Relaxed crystal structures

Li2B2Se5 (Cmcm), relaxed in r2SCAN:
{"group": "Cmcm", "cell": {"a": 16.995, "b": 6.819, "c": 7.293}, "sites": [["Li", "8e", 0.2329, 0, 0], ["B", "8g", 0.0874, 0.3608, 0.25], ["Se", "4c", 0, 0.1772, 0.25], ["Se", "8g", 0.0696, 0.6401, 0.25], ["Se", "8g", 0.1963, 0.2718, 0.25]]}

Li2Ge2S5 (Cmc21), relaxed in r2SCAN:
{"group": "Cmc2_1", "cell": {"a": 18.635, "b": 6.934, "c": 6.077}, "sites": [["Li", "8b", 0.1981, 0.345, 0.98], ["Ge", "8b", 0.0968, 0.8449, -0.0241], ["S", "4a", 0, 0.3184, 0.366], ["S", "8b", 0.0949, 0.8506, 0.3503], ["S", "8b", 0.1903, 0.3163, 0.3745]]}

Li2B2Se5 (Cmme), relaxed in r2SCAN:
{"group": "Cmme", "cell": {"a": 16.828, "b": 7.409, "c": 6.877}, "sites": [["Li", "4a", 0.25, 0, 0], ["Li", "4b", 0.25, 0, 0.5], ["B", "8n", 0.0882, 0.25, 0.3324], ["Se", "4g", 0, 0.25, 0.1506], ["Se", "8n", 0.0703, 0.25, 0.6101], ["Se", "8n", 0.1983, 0.25, 0.245]]}

Li2Se2O5 (C2), relaxed in r2SCAN:
{"group": "C2", "cell": {"a": 13.041, "b": 4.534, "c": 4.64, "beta": 100.57}, "sites": [["Li", "4c", 0.2498, 0, 0.2192], ["Se", "4c", 0.0945, 0.5514, 0.2481], ["O", "4c", 0.1703, 0.2846, 0.4161], ["O", "4c", 0.1616, 0.6966, 0.0087], ["O", "2a", 0, 0.3245, 0]]}
